Relaxed structures from a DFT study of the 180° domain wall on (10-10) in wurtzite Al0.833Sc0.167N

They can include metastable forms and reference structures, such as a clean host or a free molecule. Learned potentials proposed many of the starting structures, and made any amorphous part.

The alloy with the wall at one place (Al90N108Sc18), relaxed in r2SCAN+rVV10:
216
Lattice="10.0091 0 -0.0095 0 9.5368 -0.0036 -0.0241 1.5817 24.8271" pbc="T T T"
N 7.8 8.493 0.849
N 2.771 2.181 0.908
N 7.722 5.482 0.898
Al 9.657 5.478 0.944
N 2.74 5.6 0.874
Al 9.703 8.608 0.925
Al 4.674 2.238 0.998
Al 9.682 2.324 0.968
Al 4.649 5.545 0.968
N 2.702 8.634 1.003
Al 4.631 8.63 0.998
N 7.77 2.413 1.06
Sc 7.227 0.628 1.846
N 0.197 0.694 1.834
Al 2.131 0.693 1.818
N 0.184 3.905 1.844
Al 7.131 3.972 1.832
Al 7.161 7.028 1.794
Al 2.132 7.055 1.832
N 5.163 0.669 1.895
Sc 2.246 3.897 1.861
N 5.17 3.905 1.854
N 0.237 7.047 1.851
N 5.266 7.072 1.868
N 2.714 0.832 3.622
Al 9.651 3.93 3.648
N 7.765 4.061 3.598
N 2.786 6.905 3.601
N 7.718 7.068 3.613
Al 4.61 0.728 3.695
Al 9.687 0.678 3.685
Al 4.642 3.905 3.735
Al 4.67 7.016 3.668
Al 9.63 7.057 3.652
N 7.812 0.555 3.781
N 2.765 3.889 3.863
N 0.198 2.314 4.576
Al 2.129 2.316 4.627
N 5.136 2.305 4.605
Sc 7.223 2.327 4.573
N 0.245 5.481 4.562
Al 2.146 5.462 4.625
N 5.259 5.478 4.62
Al 7.167 5.54 4.562
N 0.192 8.631 4.565
Sc 2.253 8.624 4.607
N 5.154 8.629 4.592
Al 7.131 8.571 4.592
N 7.795 5.59 6.333
Al 4.561 2.299 6.415
Al 9.749 2.318 6.437
N 2.722 5.494 6.438
Al 4.616 5.478 6.425
Al 9.687 5.495 6.361
N 7.764 8.493 6.358
Al 9.657 8.606 6.359
N 2.632 2.27 6.473
N 7.897 2.347 6.461
Al 4.659 8.642 6.451
N 2.776 8.665 6.606
N 5.22 0.726 7.215
N 0.306 7.062 7.197
Al 7.128 7.035 7.325
N 0.15 0.666 7.371
Al 2.098 0.69 7.413
Sc 7.293 0.668 7.364
N 0.228 3.927 7.368
Al 2.155 3.913 7.359
N 5.088 3.88 7.351
Sc 7.187 3.956 7.396
N 5.214 7.044 7.356
Al 2.18 7.053 7.362
N 2.632 0.724 9.227
Sc 4.71 0.72 9.211
N 2.717 3.901 9.174
Al 4.617 3.915 9.206
Al 9.69 3.885 9.221
N 2.692 7.035 9.196
Al 4.644 7.022 9.2
N 7.641 7.026 9.155
Sc 9.726 7.062 9.161
Al 9.668 0.721 9.253
N 7.807 3.932 9.347
N 7.731 0.699 9.401
N 0.235 2.3 10.095
Al 2.126 2.342 10.077
Al 2.169 5.449 10.135
N 5.213 5.465 10.12
Al 2.157 8.637 10.107
Al 7.147 8.575 10.133
N 5.297 2.443 10.172
Al 7.186 2.365 10.165
N 0.289 5.383 10.184
Al 7.129 5.482 10.163
N 5.258 8.518 10.171
N 0.279 8.757 10.203
N 2.778 2.439 11.833
Al 9.66 2.33 11.9
Al 4.66 2.362 11.947
N 7.79 2.436 11.91
N 2.757 5.474 11.944
Al 9.648 5.465 11.947
N 2.767 8.503 11.874
N 7.79 8.478 11.875
Al 4.64 5.469 11.954
N 7.736 5.483 11.986
Al 4.643 8.583 11.953
Al 9.664 8.613 11.967
N 0.267 3.884 12.727
Al 2.178 3.914 12.791
N 5.227 3.909 12.849
Al 7.145 3.898 12.818
Al 2.163 7.017 12.822
N 5.204 7.033 12.838
Al 7.127 7.046 12.825
N 5.068 10.239 12.841
Sc 7.311 10.23 12.847
Sc 2.266 10.253 12.819
N 0.24 7.038 12.855
N 0.039 10.252 12.897
N 7.266 3.729 14.691
Al 5.292 3.837 14.735
N 2.349 3.858 14.69
N 2.278 7.064 14.734
Al 5.274 7.115 14.725
N 7.179 7.233 14.688
Sc 0.218 3.852 14.767
Al 0.334 7.091 14.768
Al 0.275 10.213 14.806
Al 5.271 10.234 14.758
N 2.189 10.257 14.856
N 7.168 10.25 14.879
N 4.715 2.271 15.635
Al 2.864 5.451 15.568
N 4.81 5.483 15.603
Sc 7.686 5.495 15.634
N 9.717 8.636 15.644
Al 2.803 8.662 15.626
N 4.687 8.663 15.635
Al 7.813 8.698 15.643
Al 7.782 2.237 15.719
Al 2.815 2.293 15.667
N 9.743 5.605 15.707
N 9.663 2.144 15.761
N 2.228 5.354 17.338
Al 5.302 2.269 17.448
N 2.198 8.748 17.387
Al 5.313 8.686 17.445
N 7.202 8.759 17.42
Al 0.304 2.239 17.529
N 2.203 2.271 17.487
N 7.205 2.292 17.535
Al 5.275 5.447 17.467
Al 0.347 5.455 17.481
Al 0.319 8.678 17.47
N 7.145 5.322 17.595
N 4.649 3.847 18.224
Al 2.772 3.861 18.317
Al 7.85 3.823 18.432
N 9.749 3.866 18.372
Sc 2.71 7.053 18.418
N 4.853 7.087 18.369
Sc 7.792 7.065 18.425
N 9.942 7.057 18.43
Al 2.806 10.228 18.351
N 4.721 10.24 18.392
Al 7.802 10.249 18.389
N 9.705 10.211 18.414
N 2.197 4.006 20.128
N 2.175 10.061 20.125
Al 0.282 3.902 20.217
Sc 5.296 3.851 20.18
Al 5.318 7.102 20.229
Al 0.288 10.16 20.221
Al 5.325 10.195 20.224
N 7.249 10.201 20.207
N 7.402 3.845 20.284
Al 0.322 7.068 20.315
N 2.181 7.078 20.422
N 7.211 7.058 20.372
N 4.627 5.571 21.025
Sc 2.668 2.245 21.132
Al 7.881 2.214 21.133
N 9.843 2.258 21.145
Al 2.761 5.491 21.148
N 4.737 2.152 21.204
Al 7.874 5.479 21.165
N 9.776 5.465 21.174
Al 2.827 8.639 21.176
Al 7.802 8.645 21.178
N 9.699 8.637 21.17
N 4.737 8.653 21.158
N 7.215 2.089 22.893
N 7.259 5.586 22.916
Al 5.317 2.155 23.001
Al 0.313 2.271 23.044
N 2.307 5.434 23.023
Al 0.348 5.453 23.025
Sc 5.202 5.514 22.98
Al 0.322 8.64 22.985
N 7.219 8.63 22.969
N 2.211 8.68 22.975
Al 5.322 8.683 23.003
N 2.185 2.251 23.131
Al 2.79 7.118 23.85
Al 7.826 7.087 23.839
Al 7.849 10.147 23.823
N 4.822 3.718 23.942
Al 2.829 3.807 23.896
Sc 7.678 3.854 23.858
N 9.801 3.871 23.895
N 9.774 7.056 23.866
N 4.699 7.21 23.936
Al 2.778 10.208 23.931
N 4.703 10.197 23.93
N 9.767 10.209 23.851

The alloy with the wall at one place (Al90N108Sc18), relaxed in r2SCAN+rVV10:
216
Lattice="10.0091 0 0.0137 0 9.5368 -0.0037 0.0335 1.5816 24.8239" pbc="T T T"
N 2.701 2.321 0.943
N 7.794 2.441 0.902
N 7.776 8.504 0.87
N 2.587 8.626 0.93
Sc 9.897 8.602 0.945
Al 4.627 2.316 0.957
Al 9.706 2.36 0.967
Al 4.718 5.469 0.965
Al 9.691 5.454 1.034
Al 4.594 8.642 0.964
N 2.817 5.484 1.06
N 7.778 5.492 1.094
Al 2.151 0.737 1.823
N 5.122 0.713 1.801
Sc 7.216 0.682 1.793
Al 2.161 3.908 1.833
N 5.273 3.877 1.844
N 5.245 7.067 1.832
N 0.248 0.847 1.922
N 0.277 3.891 1.862
Al 7.177 3.92 1.856
Al 2.199 7.014 1.929
Al 7.173 7.057 1.88
N 0.331 6.9 1.992
N 2.74 0.569 3.586
Al 4.62 0.669 3.62
Al 4.645 3.931 3.649
N 2.768 4 3.593
N 7.791 3.984 3.633
N 7.834 0.594 3.748
Al 9.702 0.709 3.748
Al 9.685 3.907 3.7
Al 4.681 7.045 3.656
N 2.779 7.062 3.737
N 7.776 7.052 3.704
Al 9.677 7.019 3.753
N 5.328 8.646 4.402
N 0.15 2.318 4.643
Sc 2.281 2.293 4.628
N 5.017 2.298 4.587
Sc 7.182 2.302 4.636
N 0.262 5.455 4.646
Al 2.172 5.467 4.577
N 5.278 5.476 4.585
Al 7.185 5.486 4.582
N 0.235 8.628 4.618
Al 2.144 8.636 4.574
Al 7.21 8.605 4.586
N 2.811 5.309 6.347
Al 4.704 5.399 6.421
N 7.742 5.43 6.401
Sc 4.805 8.667 6.387
N 2.723 8.784 6.362
Al 4.645 2.333 6.484
Al 9.686 2.318 6.498
Al 9.651 5.442 6.453
N 7.674 8.622 6.466
Al 9.632 8.637 6.454
N 2.765 2.282 6.643
N 7.816 2.33 6.569
N 0.206 0.689 7.341
N 5.361 0.841 7.316
N 0.152 7.044 7.34
Sc 2.234 7.032 7.326
Al 2.112 0.703 7.379
Al 7.225 0.753 7.363
N 0.261 3.901 7.382
Al 2.163 3.876 7.387
N 5.28 3.874 7.369
Al 7.182 3.886 7.383
N 5.237 6.917 7.432
Al 7.172 6.971 7.353
N 7.78 0.835 9.143
N 7.798 6.859 9.116
N 2.599 0.666 9.217
Al 9.676 0.742 9.183
N 2.763 3.896 9.187
Al 4.662 3.896 9.197
N 7.785 3.889 9.17
Al 9.671 3.902 9.215
Al 9.67 6.966 9.189
Sc 4.708 0.707 9.263
N 2.78 7.044 9.314
Al 4.68 7.009 9.27
Al 2.12 2.324 10.022
Al 7.129 5.389 10.036
N 0.203 2.308 10.058
Al 7.226 2.356 10.075
N 0.297 5.449 10.105
Al 2.224 5.447 10.126
N 5.206 5.435 10.095
N 0.083 8.622 10.078
Al 2.089 8.605 10.068
Sc 7.414 8.618 10.112
N 5.308 2.433 10.165
N 5.302 8.514 10.182
N 2.239 2.415 11.873
N 7.231 5.298 11.89
N 2.221 8.53 11.906
Al 0.334 2.329 11.961
Al 5.434 2.318 12.027
N 7.369 2.292 11.966
N 2.338 5.449 12.024
Al 5.327 5.412 11.985
Al 0.412 5.451 12.011
Al 0.321 8.615 12.002
Al 5.41 8.643 12.052
N 7.312 8.755 12.149
Al 2.887 3.855 12.847
Al 7.893 3.85 12.842
Al 2.894 7.054 12.835
N 4.786 3.854 12.916
N 9.782 3.889 12.883
N 4.828 7.033 12.895
Sc 7.821 6.955 12.901
N 9.884 7.027 12.912
Sc 2.78 10.249 12.856
N 9.87 10.249 12.91
N 4.855 10.258 12.864
Al 7.925 10.32 12.903
N 2.239 3.717 14.62
N 2.321 7.191 14.643
Al 0.359 3.831 14.681
Al 5.414 3.866 14.713
N 7.333 3.888 14.66
Al 5.345 7.014 14.749
Al 0.428 7.09 14.708
Al 5.381 10.293 14.694
N 7.265 10.418 14.652
N 7.218 6.901 14.825
Al 0.398 10.241 14.762
N 2.276 10.242 14.872
Al 2.885 2.279 15.649
N 4.784 2.305 15.627
N 9.787 2.278 15.631
Al 7.879 2.354 15.601
Sc 2.78 5.434 15.622
N 4.837 5.414 15.62
Al 7.909 5.393 15.64
N 9.89 5.47 15.619
Al 2.908 8.674 15.648
N 4.84 8.678 15.591
Sc 7.804 8.674 15.609
N 9.897 8.641 15.67
Al 0.421 2.292 17.412
Al 5.351 2.312 17.447
N 7.229 2.396 17.362
Al 5.381 5.424 17.426
N 7.272 5.351 17.406
N 2.332 2.321 17.47
Al 0.392 5.457 17.461
Al 0.478 8.649 17.47
N 2.384 8.641 17.489
Al 5.297 8.665 17.451
N 7.162 8.665 17.513
N 2.27 5.436 17.625
N 9.745 3.86 18.223
N 4.779 7.027 18.244
Al 7.857 3.857 18.328
Al 2.919 3.861 18.424
N 4.82 3.875 18.407
Al 2.872 7.041 18.399
Sc 7.86 7.021 18.431
N 9.956 7.062 18.408
N 9.952 10.243 18.382
Al 2.883 10.265 18.388
N 4.811 10.265 18.409
Sc 7.853 10.305 18.423
N 2.376 3.83 20.22
Al 5.408 3.839 20.238
Sc 0.3 3.877 20.195
N 7.371 3.856 20.201
Al 0.438 7.081 20.244
Al 0.414 10.226 20.221
N 2.315 10.274 20.203
N 2.401 7.06 20.273
Sc 5.247 7.064 20.275
Al 5.363 10.275 20.273
N 7.31 7.062 20.412
N 7.246 10.257 20.375
Al 2.925 2.285 21.148
Al 2.892 5.384 21.142
N 9.821 8.647 21.106
Al 2.869 8.728 21.131
N 9.755 2.174 21.192
N 4.829 2.299 21.179
Al 7.863 2.271 21.215
N 4.772 5.311 21.224
Al 7.886 5.451 21.17
N 9.783 5.598 21.226
Al 7.898 8.683 21.173
N 4.733 8.801 21.238
Al 0.408 2.278 22.943
N 2.262 5.319 22.904
N 7.273 5.293 22.916
Al 0.378 8.666 22.912
N 2.25 8.787 22.884
N 7.27 8.785 22.924
N 2.305 2.286 22.959
Al 5.39 2.286 23.022
N 7.289 2.294 23.037
Al 5.396 5.375 22.998
Al 0.386 5.451 22.995
Al 5.39 8.724 23.002
N 9.82 10.238 23.727
Al 7.924 10.247 23.831
Al 2.854 10.263 23.836
Al 2.872 3.836 23.854
N 4.792 3.849 23.9
Al 7.927 3.851 23.858
N 9.851 3.851 23.865
N 4.998 7.047 23.878
Sc 2.769 7.063 23.852
Sc 7.746 7.05 23.883
N 9.983 7.074 23.941
N 4.769 10.255 23.909

The alloy with the wall at one place (Al90N108Sc18), relaxed in r2SCAN+rVV10:
216
Lattice="10.0091 0 0 0 9.5368 0 0.0676 1.572 24.8244" pbc="T T T"
N 2.706 2.324 0.94
Al 4.634 2.32 0.949
N 7.801 2.441 0.905
N 7.783 8.508 0.874
N 2.593 8.629 0.929
Sc 9.903 8.605 0.935
Al 9.711 2.361 0.959
Al 4.724 5.471 0.956
Al 9.697 5.456 1.026
Al 4.602 8.645 0.958
N 2.822 5.486 1.057
N 7.787 5.492 1.098
Al 2.159 0.74 1.821
N 5.13 0.717 1.79
Sc 7.224 0.685 1.799
Al 2.166 3.911 1.829
N 5.282 3.881 1.832
N 5.254 7.067 1.82
N 0.256 0.849 1.929
N 0.282 3.893 1.87
Al 7.186 3.921 1.861
Al 2.207 7.016 1.927
Al 7.181 7.059 1.88
N 0.339 6.904 1.997
N 2.752 0.574 3.582
Al 4.634 0.678 3.607
Al 4.656 3.937 3.633
N 2.777 4.004 3.586
N 7.802 3.981 3.643
Al 4.695 7.046 3.643
Al 9.716 0.713 3.745
Al 9.697 3.907 3.703
Al 9.69 7.023 3.75
N 2.791 7.066 3.736
N 7.79 7.053 3.705
N 7.848 0.603 3.755
N 5.353 8.649 4.37
Sc 2.29 2.299 4.621
N 5.031 2.312 4.561
Al 2.176 5.469 4.57
N 5.294 5.478 4.572
Al 7.201 5.489 4.582
N 0.245 8.632 4.635
Al 2.149 8.641 4.566
Al 7.234 8.609 4.583
N 0.164 2.316 4.66
Sc 7.197 2.302 4.652
N 0.27 5.461 4.659
N 2.822 5.293 6.332
Sc 4.803 8.664 6.339
N 2.742 8.792 6.345
Al 4.705 5.384 6.399
N 7.768 5.444 6.413
Al 9.713 2.303 6.518
Al 4.651 2.356 6.455
Al 9.676 5.459 6.47
N 7.707 8.619 6.472
Al 9.673 8.635 6.484
N 2.79 2.3 6.639
N 7.854 2.315 6.593
N 5.349 0.841 7.205
Al 7.227 0.743 7.34
N 5.302 3.877 7.329
Sc 2.328 7.029 7.321
Al 7.168 6.979 7.324
N 0.266 0.687 7.375
Al 2.193 0.711 7.358
N 0.254 3.9 7.365
Al 2.176 3.88 7.366
Al 7.221 3.884 7.36
N 5.181 6.918 7.382
N 0.188 7.046 7.375
Sc 5.167 0.741 9.233
N 7.279 0.813 9.191
N 2.259 3.923 9.249
N 7.303 3.868 9.231
N 7.247 6.893 9.186
Al 0.403 0.699 9.276
N 2.408 0.684 9.27
Al 0.347 3.892 9.263
Al 5.375 3.911 9.254
Al 5.337 6.947 9.276
Al 0.366 7.032 9.278
N 2.273 7.009 9.364
Al 7.884 2.314 10.094
N 9.794 2.286 10.118
Al 2.846 2.374 10.121
Al 7.877 5.397 10.103
Sc 7.814 8.643 10.101
N 9.897 8.649 10.144
N 4.725 2.461 10.229
Al 2.862 5.439 10.185
N 4.744 5.427 10.162
N 9.781 5.46 10.167
N 4.786 8.482 10.213
Al 2.872 8.573 10.17
Al 0.338 2.328 11.944
N 7.318 2.298 11.918
N 2.207 2.422 11.867
N 7.218 5.311 11.86
N 2.285 8.54 11.933
Al 5.401 2.325 11.983
N 2.31 5.449 12.013
Al 5.338 5.41 11.965
Al 0.403 5.454 11.984
Al 0.401 8.618 11.972
Al 5.351 8.64 12.022
N 7.232 8.762 12.061
Al 7.865 3.85 12.837
Al 2.869 3.86 12.863
N 4.78 3.861 12.918
N 9.765 3.887 12.864
Al 2.892 7.041 12.871
N 4.83 7.02 12.906
Sc 7.804 6.988 12.878
N 9.886 7.045 12.884
N 9.863 10.239 12.886
Sc 2.769 10.273 12.899
N 4.838 10.267 12.863
Al 7.889 10.309 12.868
N 2.226 3.711 14.627
N 7.26 10.408 14.629
Al 0.342 3.829 14.674
Al 5.401 3.864 14.71
N 7.319 3.884 14.654
Al 5.343 7.01 14.748
Al 0.412 7.089 14.701
N 2.308 7.183 14.662
Al 5.374 10.291 14.685
N 7.22 6.905 14.808
Al 0.375 10.236 14.758
N 2.255 10.237 14.896
N 4.775 2.3 15.627
Al 7.868 2.348 15.589
N 9.774 2.276 15.616
Sc 2.774 5.427 15.633
N 4.833 5.413 15.624
Al 7.902 5.393 15.63
N 9.879 5.468 15.602
N 4.833 8.675 15.591
Sc 7.796 8.673 15.612
Al 2.876 2.276 15.659
N 9.885 8.636 15.659
Al 2.901 8.669 15.658
Al 0.412 2.289 17.41
Al 5.345 2.309 17.445
N 7.222 2.391 17.354
N 7.268 5.35 17.399
Al 5.377 5.422 17.427
N 2.324 2.32 17.477
Al 0.383 5.455 17.459
Al 0.472 8.647 17.471
N 2.378 8.639 17.496
Al 5.29 8.664 17.451
N 7.155 8.662 17.515
N 2.261 5.434 17.631
N 9.738 3.858 18.207
N 4.774 7.025 18.245
Al 7.851 3.854 18.321
Al 2.914 3.86 18.428
N 4.816 3.873 18.406
Al 2.867 7.038 18.403
Sc 7.855 7.018 18.431
N 9.951 7.06 18.396
N 9.946 10.241 18.369
Al 2.878 10.264 18.392
N 4.806 10.264 18.41
Sc 7.848 10.304 18.422
N 2.373 3.83 20.223
Al 5.406 3.838 20.236
Sc 0.296 3.876 20.193
N 7.369 3.855 20.198
Al 0.435 7.08 20.245
Al 0.411 10.226 20.222
N 2.312 10.274 20.205
N 2.398 7.059 20.276
Sc 5.246 7.064 20.275
Al 5.361 10.275 20.273
N 7.309 7.061 20.412
N 7.244 10.256 20.375
Al 2.924 2.284 21.149
Al 2.891 5.383 21.142
N 9.82 8.646 21.094
Al 2.868 8.727 21.132
N 9.754 2.175 21.18
N 4.828 2.299 21.177
Al 7.862 2.271 21.215
N 4.772 5.31 21.222
Al 7.885 5.45 21.17
N 9.782 5.596 21.213
Al 7.898 8.682 21.174
N 4.732 8.801 21.236
Al 0.409 2.279 22.944
N 2.262 5.319 22.904
N 7.276 5.292 22.917
Al 0.379 8.667 22.914
N 2.25 8.788 22.885
N 7.273 8.785 22.926
N 2.305 2.287 22.959
Al 5.392 2.287 23.019
N 7.292 2.295 23.038
Al 5.398 5.376 22.994
Al 0.387 5.45 22.996
Al 5.393 8.724 23
N 9.822 10.239 23.715
Sc 2.771 7.063 23.85
Al 7.927 10.248 23.833
Al 2.857 10.263 23.834
Al 2.874 3.837 23.852
N 4.793 3.85 23.894
Al 7.93 3.851 23.861
N 9.854 3.851 23.855
N 5 7.047 23.872
Sc 7.75 7.05 23.886
N 9.986 7.073 23.93
N 4.772 10.255 23.904

The alloy with the wall at one place (Al90N108Sc18), relaxed in r2SCAN+rVV10:
216
Lattice="10.0091 0 0 0 9.5368 0 0.0676 1.572 24.8244" pbc="T T T"
N 2.714 2.321 0.947
N 7.807 2.441 0.904
N 7.789 8.504 0.873
N 2.6 8.627 0.934
Sc 9.909 8.602 0.934
Al 4.641 2.316 0.96
Al 9.718 2.36 0.956
Al 4.73 5.469 0.968
Al 9.703 5.454 1.024
Al 4.607 8.642 0.967
N 2.83 5.484 1.065
N 7.791 5.491 1.097
Al 2.165 0.737 1.828
N 5.136 0.713 1.805
Sc 7.23 0.682 1.796
Al 2.175 3.908 1.838
N 5.287 3.877 1.846
N 5.259 7.067 1.834
N 0.262 0.847 1.924
N 0.291 3.891 1.865
Al 7.191 3.92 1.86
Al 2.212 7.014 1.933
Al 7.187 7.057 1.883
N 0.344 6.9 1.995
N 2.756 0.57 3.59
Al 4.636 0.669 3.623
N 2.785 4 3.597
N 7.808 3.984 3.637
Al 9.72 0.709 3.736
Al 4.661 3.932 3.651
Al 9.702 3.906 3.691
Al 4.697 7.045 3.659
Al 9.694 7.019 3.744
N 2.795 7.063 3.742
N 7.793 7.052 3.707
N 7.851 0.593 3.75
N 5.345 8.646 4.406
N 0.169 2.317 4.645
Sc 2.3 2.294 4.635
N 5.035 2.3 4.589
Sc 7.2 2.301 4.639
Al 2.189 5.467 4.582
N 5.296 5.476 4.588
Al 7.204 5.487 4.586
N 0.254 8.629 4.622
Al 2.163 8.637 4.581
Al 7.228 8.605 4.589
N 0.28 5.455 4.651
N 2.831 5.309 6.35
Al 4.722 5.398 6.42
N 7.764 5.43 6.406
Al 9.672 5.441 6.446
Al 9.65 8.639 6.443
Sc 4.826 8.662 6.391
N 2.746 8.787 6.369
Al 4.666 2.335 6.486
Al 9.707 2.315 6.486
N 7.694 8.621 6.466
N 2.789 2.281 6.65
N 7.838 2.331 6.569
N 0.225 0.689 7.35
N 5.391 0.841 7.311
N 0.167 7.048 7.344
Sc 2.25 7.033 7.333
Al 2.13 0.704 7.392
Al 7.258 0.752 7.367
N 0.286 3.895 7.384
Al 2.191 3.876 7.398
N 5.301 3.878 7.373
Al 7.204 3.885 7.387
N 5.262 6.909 7.439
Al 7.2 6.97 7.36
N 7.811 0.827 9.149
N 7.818 6.88 9.128
N 2.612 0.672 9.229
Sc 4.715 0.72 9.237
Al 9.721 0.733 9.188
N 2.784 3.907 9.194
Al 4.697 3.912 9.201
N 7.803 3.884 9.167
Al 9.699 3.887 9.196
Al 9.698 6.991 9.18
N 2.791 7.029 9.313
Al 4.698 6.984 9.263
N 0.254 2.308 10.114
Al 2.152 2.331 10.073
Al 7.236 2.353 10.092
N 0.313 5.449 10.1
Al 2.208 5.447 10.149
Al 7.18 5.391 10.074
N 0.17 8.624 10.111
Al 2.123 8.603 10.116
Sc 7.345 8.626 10.112
N 5.349 2.434 10.167
N 5.27 5.436 10.163
N 5.281 8.514 10.179
N 2.833 2.447 11.809
N 7.843 5.305 11.817
N 7.784 2.29 11.913
Al 4.705 2.391 11.922
Al 9.712 5.415 11.897
N 2.772 8.511 11.864
Al 9.691 2.272 11.953
N 2.76 5.452 11.981
Al 4.674 5.45 11.99
Al 4.668 8.554 11.954
Al 9.735 8.704 12.001
N 7.863 8.806 12.084
Al 7.229 3.849 12.794
N 0.244 3.863 12.804
Al 2.162 3.868 12.787
N 0.18 7.034 12.821
Al 2.163 7.037 12.796
Sc 7.339 6.995 12.846
N 5.104 10.248 12.797
Al 7.124 10.328 12.807
N 5.301 3.892 12.864
N 5.212 7.025 12.889
N 0.308 10.267 12.868
Sc 2.438 10.265 12.864
N 7.177 10.434 14.65
N 2.237 3.716 14.657
Al 0.329 3.827 14.704
Al 5.428 3.875 14.747
N 7.369 3.897 14.683
Al 0.362 7.089 14.733
N 2.268 7.192 14.665
Al 5.295 10.294 14.73
Al 5.357 7.024 14.776
Al 0.425 10.246 14.77
N 7.267 6.927 14.853
N 2.323 10.245 14.927
N 4.77 2.327 15.642
Al 7.874 2.345 15.58
N 9.777 2.262 15.618
Sc 2.789 5.441 15.604
N 4.847 5.425 15.624
Al 7.923 5.401 15.644
N 9.873 5.467 15.612
N 4.814 8.665 15.604
Sc 7.812 8.719 15.587
Al 2.887 2.296 15.675
Al 2.897 8.655 15.662
N 9.892 8.66 15.659
Al 0.417 2.288 17.419
N 7.232 2.394 17.355
Al 5.383 5.426 17.436
N 7.27 5.351 17.41
N 2.325 2.323 17.489
Al 5.356 2.316 17.457
Al 0.398 5.456 17.464
N 2.379 8.636 17.503
Al 0.476 8.651 17.478
Al 5.3 8.667 17.458
N 7.163 8.675 17.499
N 2.276 5.436 17.616
N 9.747 3.86 18.208
N 4.783 7.03 18.25
Al 7.859 3.856 18.324
Al 2.918 3.865 18.429
N 4.822 3.877 18.412
Al 2.873 7.037 18.404
Sc 7.858 7.029 18.42
N 9.956 7.06 18.394
N 9.951 10.242 18.375
Al 2.882 10.264 18.393
N 4.812 10.267 18.412
Sc 7.852 10.307 18.424
N 2.379 3.833 20.226
Al 5.413 3.84 20.242
Sc 0.302 3.876 20.195
N 7.376 3.854 20.201
Al 0.44 7.08 20.245
Al 0.418 10.226 20.226
N 2.319 10.274 20.209
N 2.404 7.058 20.277
Sc 5.254 7.064 20.279
Al 5.366 10.276 20.278
N 7.318 7.063 20.407
N 7.249 10.256 20.378
Al 2.897 5.385 21.147
N 9.827 8.646 21.095
Al 2.874 8.726 21.135
N 9.761 2.175 21.182
Al 2.929 2.286 21.152
N 4.834 2.3 21.182
Al 7.869 2.271 21.217
N 4.778 5.311 21.229
Al 7.892 5.452 21.168
N 9.789 5.596 21.215
Al 7.904 8.682 21.174
N 4.738 8.8 21.241
Al 0.416 2.279 22.946
N 2.271 5.319 22.91
N 7.283 5.293 22.916
Al 0.386 8.665 22.915
N 2.258 8.787 22.889
N 7.279 8.784 22.926
N 2.313 2.287 22.963
Al 5.398 2.286 23.025
N 7.298 2.294 23.04
Al 5.405 5.376 23.001
Al 0.394 5.451 22.997
Al 5.399 8.723 23.005
N 9.829 10.238 23.715
Al 7.934 10.246 23.834
Al 2.864 10.263 23.839
Al 2.882 3.836 23.859
N 4.802 3.849 23.903
Al 7.936 3.852 23.86
N 9.86 3.851 23.854
N 5.009 7.047 23.881
Sc 7.756 7.049 23.886
Sc 2.779 7.063 23.857
N 9.992 7.073 23.93
N 4.779 10.255 23.912
